Relaxed structures: Pnma GeS(100) on Ibam SiSe2(100)

7 cells of GeS(100) on 2 of SiSe2(100), with [012] along [010]; the film is strained by +1.2% and +0.3% in the plane and −0.2% along its normal. The learned potential PET-MAD placed the film on the substrate, for up to three pairs of terminations. DFT then relaxed up to 6 Å on each side of the interface, with the rest of the substrate held and the rest of the film rigid, and the same atoms of each slab alone.

The strained slab of Pnma GeS(100) alone (70 Ge and 70 S atoms), relaxed in r2SCAN+rVV10:
140
Lattice="0 9.6415 0 -11.7015 0 0 0 0 38.4" pbc="T T F"
Ge -7.097 0.515 7.317
Ge -10.44 1.893 7.318
Ge -2.082 3.27 7.317
Ge -5.424 4.648 7.318
Ge -8.768 6.025 7.318
Ge -0.409 7.402 7.318
Ge -3.752 8.78 7.318
S -4.82 1.3 7.607
S -8.163 2.678 7.607
S -11.507 4.056 7.606
S -3.147 5.433 7.606
S -6.491 6.81 7.606
S -9.834 8.188 7.606
S -1.476 9.564 7.606
S -10.665 1.315 9.646
S -2.306 2.692 9.646
S -5.65 4.07 9.646
S -8.993 5.448 9.646
S -0.634 6.824 9.646
S -3.978 8.202 9.646
S -7.321 9.58 9.646
Ge -1.241 0.525 9.942
Ge -4.584 1.903 9.942
Ge -7.928 3.281 9.942
Ge -11.271 4.657 9.943
Ge -2.912 6.035 9.942
Ge -6.255 7.413 9.942
Ge -9.599 8.79 9.943
Ge -3.332 0.211 12.619
Ge -6.675 1.588 12.619
Ge -10.018 2.966 12.619
Ge -1.66 4.343 12.619
Ge -5.003 5.72 12.619
Ge -8.347 7.098 12.619
Ge -11.69 8.475 12.619
S -8.952 0.801 12.918
S -0.594 2.179 12.918
S -3.937 3.556 12.918
S -7.281 4.933 12.918
S -10.624 6.311 12.918
S -2.266 7.688 12.918
S -5.609 9.065 12.918
S -3.098 0.798 14.976
S -6.442 2.175 14.976
S -9.785 3.553 14.976
S -1.427 4.93 14.976
S -4.77 6.308 14.976
S -8.113 7.685 14.976
S -11.457 9.062 14.976
Ge -9.182 0.207 15.274
Ge -0.823 1.584 15.274
Ge -4.167 2.962 15.274
Ge -7.51 4.339 15.274
Ge -10.853 5.717 15.274
Ge -2.495 7.094 15.274
Ge -5.838 8.471 15.274
Ge -7.075 0.623 17.876
Ge -10.418 2.001 17.876
Ge -2.06 3.378 17.876
Ge -5.403 4.755 17.876
Ge -8.747 6.133 17.876
Ge -0.388 7.51 17.876
Ge -3.732 8.887 17.876
S -1.456 0.035 18.172
S -4.8 1.413 18.172
S -8.143 2.79 18.172
S -11.486 4.167 18.172
S -3.128 5.545 18.172
S -6.471 6.922 18.172
S -9.815 8.299 18.172
S -7.303 0.035 20.231
S -10.647 1.412 20.231
S -2.288 2.789 20.231
S -5.632 4.167 20.231
S -8.975 5.544 20.231
S -0.617 6.921 20.231
S -3.96 8.299 20.231
Ge -1.22 0.625 20.528
Ge -4.564 2.002 20.528
Ge -7.907 3.38 20.528
Ge -11.25 4.757 20.528
Ge -2.892 6.134 20.528
Ge -6.235 7.512 20.528
Ge -9.579 8.889 20.528
Ge -3.332 0.211 23.12
Ge -6.675 1.588 23.12
Ge -10.018 2.966 23.12
Ge -1.66 4.343 23.12
Ge -5.003 5.72 23.12
Ge -8.347 7.098 23.12
Ge -11.69 8.475 23.12
S -8.952 0.801 23.419
S -0.594 2.179 23.419
S -3.937 3.556 23.419
S -7.281 4.933 23.419
S -10.624 6.311 23.419
S -2.266 7.688 23.419
S -5.609 9.065 23.419
S -3.098 0.798 25.478
S -6.442 2.175 25.478
S -9.785 3.553 25.478
S -1.427 4.93 25.478
S -4.77 6.308 25.478
S -8.113 7.685 25.478
S -11.457 9.062 25.478
Ge -9.182 0.207 25.775
Ge -0.823 1.584 25.775
Ge -4.167 2.962 25.775
Ge -7.51 4.339 25.775
Ge -10.853 5.717 25.775
Ge -2.495 7.094 25.775
Ge -5.838 8.471 25.775
Ge -7.095 0.498 28.485
Ge -10.438 1.875 28.485
Ge -2.08 3.252 28.485
Ge -5.423 4.63 28.485
Ge -8.766 6.007 28.485
Ge -0.408 7.385 28.485
Ge -3.751 8.762 28.485
S -4.819 1.29 28.783
S -8.162 2.668 28.783
S -11.505 4.045 28.783
S -3.147 5.422 28.783
S -6.491 6.8 28.783
S -9.834 8.177 28.783
S -1.476 9.555 28.783
S -10.674 1.278 30.813
S -2.316 2.655 30.813
S -5.659 4.033 30.813
S -9.002 5.41 30.813
S -0.644 6.787 30.813
S -3.987 8.165 30.813
S -7.331 9.542 30.813
Ge -1.256 0.483 31.118
Ge -4.599 1.861 31.118
Ge -7.942 3.238 31.118
Ge -11.286 4.616 31.118
Ge -2.927 5.993 31.118
Ge -6.271 7.37 31.118
Ge -9.614 8.748 31.118
